Relaxed structures from a DFT study of C on O's site next to Ge on Si's site in SiO2 (P3221)

They can include metastable forms, forms that only their symmetry keeps from distorting, and reference structures, such as a clean host or a free molecule. Many lattices were held, and may come from another functional. Learned potentials proposed many of the starting structures, and made any amorphous part.

A supercell with the defect (1 C, 1 Ge, 47 O and 23 Si atoms, charge -2), relaxed in r2SCAN:
72
Lattice="0 -8.5203 -5.416 0 8.5203 -5.416 9.8384 0 -5.416" pbc="T T T"
Si 8.782 1.963 -14.377
O 8.266 0.584 -13.713
O 6.334 -1.156 -13.286
O 8.837 3.079 -13.199
Si 9.709 -4.278 -12.663
Si 7.251 -0.019 -12.61
Si 9.746 4.261 -12.59
O 8.829 -3.046 -12.13
O 6.309 1.132 -11.984
O 8.814 5.427 -12.005
O 5.731 3.638 -11.498
O 8.138 -0.644 -11.417
O 3.125 -0.517 -11.381
Si 3.664 -1.98 -10.949
Si 8.624 6.58 -10.882
Si 8.639 -2.068 -10.848
Si 6.241 2.266 -10.83
O 5.14 -1.871 -10.329
O 7.868 -6.066 -10.157
O 7.7 2.493 -10.183
O 2.804 2.572 -10.22
Si 6.031 -3.2 -9.932
O 7.599 -2.728 -9.836
O 2.685 -2.561 -9.795
O 7.606 6.011 -9.756
O 5.222 1.798 -9.675
O 0.438 1.751 -9.56
Si 1.281 -2.288 -9.066
Si 6.174 6.292 -9.077
Si 8.661 1.923 -9.001
Si 3.781 2.071 -9.015
O 5.728 -3.82 -8.461
O 5.565 4.918 -8.524
O 0.843 -3.697 -8.403
O 8.118 0.557 -8.397
O 3.189 0.69 -8.429
O 1.403 -1.16 -7.911
O 8.787 3.085 -7.87
O 3.789 -5.433 -7.821
O 3.843 3.157 -7.83
O 6.157 -1.235 -7.686
Si 4.794 -4.277 -7.262
Si 2.297 0.023 -7.272
Si 7.072 -0.079 -7.247
Si 4.707 4.412 -7.21
O 3.623 5.621 -6.872
O 6.272 1.251 -6.706
O 1.316 -7.313 -6.586
O 3.873 -3.124 -6.599
O 1.338 1.134 -6.59
O 3.219 -0.59 -6.11
O 0.745 -4.851 -6.007
O 8.168 -0.527 -6.049
O 0.829 3.642 -5.991
C 5.654 4.104 -5.77
Si 3.776 -1.962 -5.482
Si 1.324 -6.225 -5.383
Si 1.316 2.222 -5.386
Ge 6.226 2.417 -5.42
O 5.163 -1.625 -4.757
O 2.784 2.405 -4.755
O 0.216 -1.82 -4.704
O 0.222 6.768 -4.733
O 2.716 -2.457 -4.347
O 0.295 1.709 -4.244
O 5.28 1.615 -4.106
Si 1.304 -2.267 -3.6
Si 3.809 1.955 -3.574
O 0.865 -3.67 -2.925
O 3.21 0.594 -2.931
O 1.342 -1.133 -2.44
Si 2.242 0.035 -1.783

A supercell with the defect (1 C, 1 Ge, 47 O and 23 Si atoms, charge -2), relaxed in HSE06:
72
Lattice="0 -8.5203 -5.416 0 8.5203 -5.416 9.8384 0 -5.416" pbc="T T T"
Si 8.782 1.97 -14.372
O 8.273 0.597 -13.702
O 6.346 -1.145 -13.301
O 8.855 3.087 -13.202
Si 9.715 -4.279 -12.663
Si 7.259 -0.02 -12.611
Si 9.76 4.262 -12.588
O 8.834 -3.057 -12.12
O 6.318 1.121 -11.977
O 8.832 5.422 -11.995
O 5.734 3.624 -11.51
O 8.144 -0.656 -11.428
O 3.125 -0.532 -11.389
Si 3.657 -1.992 -10.954
Si 8.623 6.576 -10.882
Si 8.633 -2.075 -10.848
Si 6.238 2.259 -10.832
O 5.125 -1.882 -10.326
O 7.687 2.493 -10.175
O 2.792 2.574 -10.21
O 7.848 -6.059 -10.131
Si 6.021 -3.205 -9.933
O 7.583 -2.727 -9.847
O 2.668 -2.566 -9.81
O 7.594 6.009 -9.771
O 5.209 1.795 -9.689
O 0.426 1.751 -9.571
Si 1.278 -2.284 -9.064
Si 6.174 6.294 -9.076
Si 8.658 1.928 -9.004
Si 3.779 2.075 -9.018
O 5.726 -3.811 -8.458
O 5.58 4.925 -8.506
O 0.849 -3.686 -8.392
O 8.125 0.569 -8.388
O 3.192 0.7 -8.425
O 1.417 -1.155 -7.918
O 8.797 3.093 -7.883
O 3.794 -5.429 -7.827
O 3.858 3.16 -7.839
O 6.161 -1.215 -7.691
Si 4.799 -4.28 -7.264
Si 2.309 0.021 -7.274
Si 7.082 -0.072 -7.244
Si 4.714 4.41 -7.205
O 3.626 5.612 -6.874
O 6.298 1.257 -6.688
O 1.326 -7.321 -6.578
O 3.882 -3.135 -6.59
O 1.353 1.123 -6.581
O 3.232 -0.601 -6.124
O 8.176 -0.536 -6.058
O 0.746 -4.864 -6.016
O 0.842 3.632 -6
C 5.645 4.093 -5.76
Si 3.774 -1.969 -5.484
Si 1.322 -6.231 -5.384
Si 1.316 2.216 -5.387
Ge 6.224 2.411 -5.408
O 0.2 -1.826 -4.692
O 5.151 -1.634 -4.746
O 2.774 2.402 -4.743
O 0.207 6.77 -4.714
O 2.7 -2.454 -4.362
O 0.282 1.71 -4.259
O 5.268 1.615 -4.114
Si 1.3 -2.262 -3.603
Si 3.806 1.958 -3.573
O 0.875 -3.659 -2.916
O 3.216 0.602 -2.922
O 1.349 -1.123 -2.453
Si 2.248 0.033 -1.783

A supercell with the defect (1 C, 1 Ge, 47 O and 23 Si atoms, charge -2), relaxed in PBEsol:
72
Lattice="0 -8.5203 -5.416 0 8.5203 -5.416 9.8384 0 -5.416" pbc="T T T"
Si 8.782 1.961 -14.387
O 8.256 0.567 -13.742
O 6.319 -1.172 -13.266
O 8.819 3.068 -13.189
Si 9.695 -4.279 -12.663
Si 7.244 -0.016 -12.614
Si 9.737 4.26 -12.592
O 8.81 -3.032 -12.147
O 6.293 1.144 -12.002
O 8.796 5.439 -12.026
O 5.72 3.658 -11.469
O 8.146 -0.616 -11.408
O 3.121 -0.501 -11.362
Si 8.645 -2.055 -10.851
Si 3.67 -1.975 -10.945
Si 8.623 6.588 -10.885
Si 6.241 2.269 -10.826
O 5.155 -1.843 -10.323
O 7.887 -6.05 -10.187
O 7.715 2.5 -10.195
O 2.821 2.586 -10.233
Si 6.038 -3.188 -9.923
O 7.615 -2.717 -9.816
O 2.702 -2.576 -9.781
O 5.236 1.778 -9.656
O 7.629 5.996 -9.737
O 0.454 1.744 -9.55
Si 1.28 -2.295 -9.069
Si 6.18 6.282 -9.074
Si 8.658 1.912 -8.996
Si 3.782 2.066 -9.012
O 5.561 4.895 -8.54
O 5.755 -3.83 -8.448
O 0.83 -3.718 -8.424
O 8.106 0.532 -8.41
O 3.179 0.673 -8.446
O 1.387 -1.177 -7.892
O 3.782 -5.437 -7.814
O 3.827 3.148 -7.811
O 8.763 3.07 -7.848
O 6.124 -1.251 -7.676
Si 4.792 -4.274 -7.258
Si 2.285 0.022 -7.27
Si 7.048 -0.085 -7.247
Si 4.702 4.414 -7.207
O 3.616 5.636 -6.885
O 6.253 1.268 -6.726
O 1.306 -7.298 -6.604
O 3.853 -3.112 -6.618
O 1.314 1.142 -6.601
O 3.216 -0.566 -6.092
O 0.744 -4.829 -5.995
O 8.152 -0.508 -6.036
O 0.821 3.658 -5.975
C 5.649 4.112 -5.759
Si 3.785 -1.953 -5.485
Si 1.329 -6.217 -5.386
Si 1.314 2.226 -5.382
Ge 6.23 2.421 -5.423
O 5.188 -1.614 -4.771
O 2.8 2.411 -4.772
O 0.24 6.784 -4.755
O 0.24 -1.808 -4.724
O 2.74 -2.466 -4.333
O 0.309 1.699 -4.221
O 5.304 1.603 -4.099
Si 1.314 -2.272 -3.601
Si 3.821 1.952 -3.579
O 0.866 -3.688 -2.939
O 3.219 0.577 -2.945
O 1.329 -1.139 -2.429
Si 2.241 0.036 -1.783

A supercell with the defect (1 C, 1 Ge, 47 O and 23 Si atoms, charge -2), relaxed in RPBE:
72
Lattice="0 -8.5203 -5.416 0 8.5203 -5.416 9.8384 0 -5.416" pbc="T T T"
Si 8.783 1.951 -14.39
O 8.25 0.547 -13.757
O 6.294 -1.176 -13.256
O 8.79 3.058 -13.181
Si 9.69 -4.275 -12.663
Si 7.229 -0.013 -12.616
Si 9.713 4.262 -12.6
O 8.805 -3.015 -12.161
O 6.275 1.159 -12.016
O 8.765 5.444 -12.039
O 8.132 -0.598 -11.396
O 3.134 -0.484 -11.358
O 5.71 3.677 -11.448
Si 3.685 -1.963 -10.936
Si 8.651 -2.04 -10.852
Si 8.625 6.592 -10.883
Si 6.239 2.277 -10.823
O 5.178 -1.823 -10.321
O 7.912 -6.055 -10.21
O 7.725 2.51 -10.204
O 2.833 2.596 -10.234
Si 6.054 -3.182 -9.916
O 7.643 -2.723 -9.8
O 2.726 -2.57 -9.757
O 7.648 5.99 -9.715
O 5.247 1.764 -9.644
O 0.469 1.739 -9.534
Si 1.285 -2.298 -9.068
Si 6.183 6.272 -9.072
Si 8.662 1.913 -8.995
Si 3.785 2.058 -9.005
O 3.181 0.653 -8.45
O 5.565 4.876 -8.544
O 5.766 -3.841 -8.441
O 0.832 -3.733 -8.437
O 8.12 0.517 -8.423
O 1.365 -1.184 -7.876
O 3.773 -5.446 -7.809
O 3.815 3.137 -7.792
O 8.742 3.071 -7.836
O 6.115 -1.249 -7.687
Si 4.783 -4.273 -7.256
Si 7.044 -0.086 -7.257
Si 2.276 0.02 -7.265
Si 4.7 4.412 -7.2
O 3.612 5.639 -6.876
O 6.233 1.273 -6.755
O 1.293 -7.294 -6.605
O 3.828 -3.105 -6.636
O 1.298 1.15 -6.607
O 3.211 -0.554 -6.074
O 0.746 -4.813 -5.987
O 8.144 -0.498 -6.026
O 0.817 3.678 -5.979
C 5.66 4.124 -5.757
Si 3.781 -1.954 -5.484
Si 1.332 -6.21 -5.381
Si 1.317 2.241 -5.386
Ge 6.234 2.421 -5.433
O 5.2 -1.623 -4.786
O 2.814 2.431 -4.79
O 0.259 6.787 -4.775
O 0.259 -1.775 -4.744
O 2.748 -2.479 -4.318
O 0.325 1.708 -4.209
O 5.308 1.584 -4.096
Si 1.308 -2.27 -3.603
Si 3.819 1.945 -3.585
O 0.838 -3.696 -2.964
O 3.203 0.563 -2.964
O 1.31 -1.149 -2.41
Si 2.234 0.035 -1.781
